Relaxed structures: Pm-3m NiAl(110) on Pm-3n Nb3Te(110)

11 cells of NiAl(110) on 3 of Nb3Te(110), with [1-13] along [1-11]; the film is strained by −4.0% and −4.0% in the plane and +2.3% along its normal. The learned potential PET-MAD placed the film on the substrate, for up to three pairs of terminations. DFT then relaxed up to 6 Å on each side of the interface, with the rest of the substrate held and the rest of the film rigid, and the same atoms of each slab alone.

The interface (66 Al, 72 Nb, 66 Ni and 24 Te atoms), relaxed in r2SCAN+rVV10:
228
Lattice="5.2535 7.4296 0 -10.5071 7.4296 0 0 0 40.32" pbc="T T F"
Te 0.001 0.013 6.993
Te -2.631 3.704 6.997
Te -5.252 7.442 6.993
Te 0.001 7.442 6.993
Te -7.885 11.133 6.997
Te -2.631 11.133 6.997
Nb -5.258 4.557 7.968
Nb -0.004 4.557 7.968
Nb -7.877 6.591 7.969
Nb -2.624 6.591 7.969
Nb 2.63 6.591 7.969
Nb -5.258 11.987 7.968
Nb -1.311 1.857 8.91
Nb 1.315 1.858 8.912
Nb -6.564 9.287 8.91
Nb -3.939 9.288 8.912
Nb -1.311 9.287 8.91
Nb 1.315 9.288 8.912
Nb -5.254 6.457 9.748
Nb -0.001 6.457 9.748
Nb -5.254 13.887 9.748
Nb -2.626 4.691 9.751
Nb 2.628 4.691 9.751
Nb -2.626 12.121 9.751
Te -5.253 3.717 10.714
Te 0.001 3.717 10.714
Te -7.88 7.431 10.714
Te -2.627 7.431 10.714
Te 2.627 7.431 10.714
Te -5.253 11.147 10.714
Nb 0 0.93 11.613
Nb -2.626 2.784 11.612
Nb -5.254 8.36 11.613
Nb 0 8.36 11.613
Nb -7.879 10.214 11.612
Nb -2.626 10.214 11.612
Nb -6.567 5.572 12.553
Nb -3.94 5.572 12.553
Nb -1.313 5.572 12.553
Nb 1.313 5.572 12.553
Nb 3.94 5.572 12.553
Nb -3.94 13.002 12.553
Nb 0 2.786 13.481
Nb -7.88 8.358 13.481
Nb -2.627 8.358 13.481
Nb 2.627 8.358 13.481
Nb -5.253 10.216 13.481
Nb 0 10.216 13.481
Te 0 0 14.41
Te -2.627 3.715 14.41
Te 2.627 3.715 14.41
Te -5.253 7.43 14.41
Te 0 7.43 14.41
Te -2.627 11.144 14.41
Nb -5.253 4.644 15.339
Nb 0 4.644 15.339
Nb -7.88 6.501 15.339
Nb -2.627 6.501 15.339
Nb 2.627 6.501 15.339
Nb -5.253 12.073 15.339
Nb -1.316 1.858 16.273
Nb 1.311 1.859 16.271
Nb -6.574 9.28 16.254
Nb -3.94 9.285 16.254
Nb -1.31 9.281 16.259
Nb 1.31 9.285 16.269
Nb -2.622 4.614 17.215
Nb 2.608 4.638 17.214
Nb -5.255 6.505 17.198
Nb 0 6.497 17.221
Nb -2.634 12.071 17.194
Nb -5.265 13.956 17.216
Te -5.253 3.749 18.098
Te -0.01 3.714 18.142
Te -7.886 7.414 18.102
Te -2.626 7.386 18.115
Te 2.622 7.414 18.124
Te -5.288 11.171 18.079
Nb -5.246 8.389 19.03
Nb -2.652 10.191 18.992
Nb 0.009 0.953 19.112
Nb -2.661 2.753 19.11
Nb -0.015 8.354 19.087
Nb -7.894 10.196 19.1
Nb -3.971 12.981 19.944
Nb -3.922 5.569 20.014
Nb 1.309 5.568 20.04
Nb 3.947 5.592 20.029
Nb -1.341 5.509 20.061
Nb -6.564 5.642 20.113
Nb -7.683 8.195 20.811
Nb -2.611 8.338 20.789
Nb -5.278 10.32 20.758
Nb -0.161 10.328 20.78
Nb -0.066 2.869 20.894
Nb 2.624 8.238 20.858
Ni -2.507 11.113 21.453
Ni -10.393 7.4 21.637
Ni -2.927 3.636 21.702
Al -5.006 7.68 21.735
Al -0.172 7.4 21.864
Al -7.815 11.095 21.893
Ni -2.743 6.346 22.475
Al -4.994 5.135 22.671
Ni -5.464 12.084 22.661
Al -3.323 13.168 22.666
Al -1.019 4.64 22.823
Al 3.398 6.423 22.779
Ni 1.184 5.514 22.883
Ni -1.758 8.93 22.976
Ni -6.285 9.491 23.003
Al -3.882 10.107 23.048
Al -1.392 1.809 23.06
Ni -6.645 6.93 23.133
Ni 0.743 2.957 23.239
Ni 1.691 8.15 23.194
Al -8.564 8.43 23.201
Al 0.296 10.013 23.265
Al -2.951 4.815 24.679
Al -2.465 7.53 24.762
Al -5.273 13.624 24.767
Ni 3.093 5.167 24.923
Ni -4.613 6.495 24.887
Al -5.81 10.884 24.902
Al -6.751 5.45 24.97
Ni -0.805 5.844 25.006
Al 1.36 6.798 25.049
Al -1.944 10.231 25.004
Ni -3.67 11.884 24.988
Ni -1.204 3.208 25.086
Al 0.935 4.237 25.111
Ni 3.508 7.824 25.08
Al -6.262 8.205 25.067
Ni -0.25 8.536 25.102
Ni -7.965 9.892 25.107
Al 0.377 1.454 25.159
Ni -5.039 3.848 25.208
Ni -8.406 7.124 25.157
Ni -4.117 9.201 25.184
Al 1.936 9.562 25.157
Ni -2.703 6.185 26.861
Ni -5.551 12.239 26.968
Al -1.489 1.785 27.145
Ni 0.658 2.832 27.133
Ni -3.157 3.526 27.076
Al -1.031 4.522 27.115
Al -4.83 5.207 27.128
Al 3.291 6.483 27.089
Ni -6.54 6.846 27.107
Al -0.561 7.175 27.103
Ni -10.337 7.468 27.058
Al -4.368 7.837 27.113
Ni 1.611 8.168 27.113
Al -8.196 8.54 27.142
Ni -2.208 8.85 27.053
Ni -6.046 9.565 27.097
Al -3.876 10.565 27.125
Al -7.69 11.259 27.101
Ni -1.712 11.569 27.065
Al -3.415 13.223 27.126
Ni 1.131 5.509 27.181
Al -0.052 9.875 27.156
Al 0.413 1.446 29.184
Ni -1.258 3.134 29.193
Ni -5.079 3.809 29.193
Al 0.891 4.147 29.184
Al -2.93 4.823 29.184
Ni 3.04 5.16 29.193
Al -6.751 5.498 29.184
Ni -0.78 5.836 29.193
Ni -4.601 6.511 29.193
Al 1.368 6.849 29.184
Ni -8.422 7.186 29.193
Al -2.452 7.524 29.184
Ni 3.518 7.862 29.193
Al -6.273 8.2 29.184
Ni -0.303 8.537 29.193
Ni -4.124 9.213 29.193
Al 1.846 9.551 29.184
Ni -7.944 9.888 29.193
Al -1.975 10.226 29.184
Al -5.795 10.902 29.184
Ni -3.646 11.915 29.193
Al -5.318 13.603 29.184
Ni 0.652 2.796 31.213
Ni -3.169 3.471 31.213
Ni 1.129 5.498 31.213
Ni -2.691 6.173 31.213
Ni -6.512 6.849 31.213
Ni -10.333 7.524 31.213
Ni 1.607 8.199 31.213
Ni -2.214 8.875 31.213
Ni -6.035 9.55 31.213
Ni -1.736 11.576 31.213
Ni -5.557 12.252 31.213
Al -1.497 1.783 31.251
Al -1.02 4.485 31.251
Al -4.841 5.16 31.251
Al 3.278 6.511 31.251
Al -0.542 7.187 31.251
Al -4.363 7.862 31.251
Al -8.184 8.538 31.251
Al -0.065 9.889 31.251
Al -3.885 10.564 31.251
Al -7.706 11.239 31.251
Al -3.408 13.266 31.251
Ni -1.26 3.135 33.215
Ni -5.081 3.81 33.215
Ni 3.038 5.161 33.215
Ni -0.782 5.836 33.215
Ni -4.603 6.512 33.215
Ni -8.424 7.187 33.215
Ni 3.516 7.863 33.215
Ni -0.305 8.538 33.215
Ni -4.126 9.213 33.215
Ni -7.946 9.889 33.215
Ni -3.648 11.915 33.215
Al 0.412 1.448 33.417
Al 0.89 4.149 33.417
Al -2.931 4.825 33.417
Al -6.752 5.5 33.417
Al 1.367 6.851 33.417
Al -2.454 7.526 33.417
Al -6.274 8.202 33.417
Al 1.845 9.553 33.417
Al -1.976 10.228 33.417
Al -5.797 10.903 33.417
Al -5.319 13.605 33.417

The strained slab of Pm-3m NiAl(110) alone (66 Al and 66 Ni atoms), relaxed in r2SCAN+rVV10:
132
Lattice="5.2535 7.4296 0 -10.5071 7.4296 0 0 0 24" pbc="T T F"
Al -1.515 1.779 6.643
Al -1.037 4.481 6.643
Al -4.858 5.156 6.643
Al 3.261 6.507 6.643
Al -0.559 7.182 6.643
Al -4.38 7.858 6.643
Al -8.201 8.533 6.643
Al -0.082 9.884 6.643
Al -3.903 10.559 6.643
Al -7.723 11.235 6.643
Al -3.425 13.261 6.643
Ni 0.634 2.792 6.932
Ni -3.186 3.467 6.932
Ni 1.112 5.494 6.932
Ni -2.709 6.169 6.932
Ni -6.529 6.845 6.932
Ni -10.35 7.52 6.932
Ni 1.59 8.195 6.932
Ni -2.231 8.871 6.932
Ni -6.052 9.546 6.932
Ni -1.753 11.572 6.932
Ni -5.574 12.248 6.932
Al 0.396 1.441 8.879
Ni -1.275 3.13 8.872
Ni -5.096 3.805 8.872
Al 0.874 4.143 8.879
Al -2.947 4.818 8.879
Ni 3.023 5.156 8.872
Al -6.768 5.494 8.879
Ni -0.798 5.831 8.872
Ni -4.619 6.507 8.871
Al 1.351 6.844 8.878
Ni -8.439 7.182 8.872
Al -2.469 7.52 8.879
Ni 3.5 7.858 8.872
Al -6.29 8.195 8.879
Ni -0.32 8.533 8.872
Ni -4.141 9.208 8.872
Al 1.829 9.546 8.879
Ni -7.962 9.884 8.872
Al -1.992 10.222 8.879
Al -5.812 10.897 8.879
Ni -3.663 11.91 8.872
Al -5.335 13.599 8.879
Al -1.513 1.779 10.949
Ni 0.636 2.792 10.931
Ni -3.185 3.467 10.931
Al -1.036 4.48 10.949
Al -4.856 5.156 10.949
Ni 1.113 5.493 10.931
Ni -2.707 6.169 10.931
Al 3.263 6.506 10.949
Ni -6.528 6.844 10.931
Al -0.558 7.182 10.949
Ni -10.349 7.52 10.931
Al -4.379 7.857 10.949
Ni 1.591 8.195 10.931
Al -8.2 8.533 10.949
Ni -2.23 8.87 10.931
Ni -6.05 9.546 10.931
Al -0.08 9.884 10.949
Al -3.901 10.559 10.949
Al -7.722 11.235 10.949
Ni -1.752 11.572 10.931
Ni -5.573 12.248 10.931
Al -3.424 13.261 10.949
Al 0.398 1.441 13.024
Ni -1.274 3.129 13.032
Ni -5.094 3.805 13.032
Al 0.875 4.143 13.024
Al -2.945 4.818 13.024
Ni 3.025 5.155 13.032
Al -6.766 5.493 13.024
Ni -0.796 5.831 13.032
Ni -4.617 6.506 13.032
Al 1.353 6.844 13.024
Ni -8.438 7.182 13.032
Al -2.468 7.52 13.024
Ni 3.502 7.857 13.032
Al -6.289 8.195 13.024
Ni -0.318 8.533 13.032
Ni -4.139 9.208 13.032
Al 1.831 9.546 13.024
Ni -7.96 9.883 13.032
Al -1.99 10.221 13.024
Al -5.811 10.897 13.024
Ni -3.662 11.91 13.032
Al -5.333 13.598 13.024
Al -1.513 1.779 15.091
Ni 0.636 2.791 15.053
Ni -3.185 3.467 15.053
Al -1.036 4.48 15.091
Al -4.856 5.156 15.091
Ni 1.114 5.493 15.053
Ni -2.707 6.168 15.053
Al 3.263 6.507 15.091
Ni -6.528 6.844 15.053
Al -0.558 7.182 15.091
Ni -10.349 7.519 15.053
Al -4.379 7.857 15.091
Ni 1.591 8.195 15.053
Al -8.199 8.533 15.091
Ni -2.229 8.87 15.053
Ni -6.05 9.545 15.053
Al -0.08 9.884 15.091
Al -3.901 10.559 15.091
Al -7.722 11.235 15.091
Ni -1.752 11.572 15.053
Ni -5.573 12.247 15.053
Al -3.423 13.261 15.091
Ni -1.276 3.13 17.054
Ni -5.096 3.805 17.054
Ni 3.023 5.156 17.054
Ni -0.798 5.832 17.054
Ni -4.619 6.507 17.054
Ni -8.44 7.183 17.054
Ni 3.5 7.858 17.054
Ni -0.321 8.533 17.054
Ni -4.141 9.209 17.054
Ni -7.962 9.884 17.054
Ni -3.664 11.91 17.054
Al 0.396 1.443 17.257
Al 0.874 4.144 17.257
Al -2.947 4.82 17.257
Al -6.767 5.495 17.257
Al 1.352 6.846 17.257
Al -2.469 7.522 17.257
Al -6.29 8.197 17.257
Al 1.829 9.548 17.257
Al -1.992 10.223 17.257
Al -5.812 10.899 17.257
Al -5.335 13.6 17.257
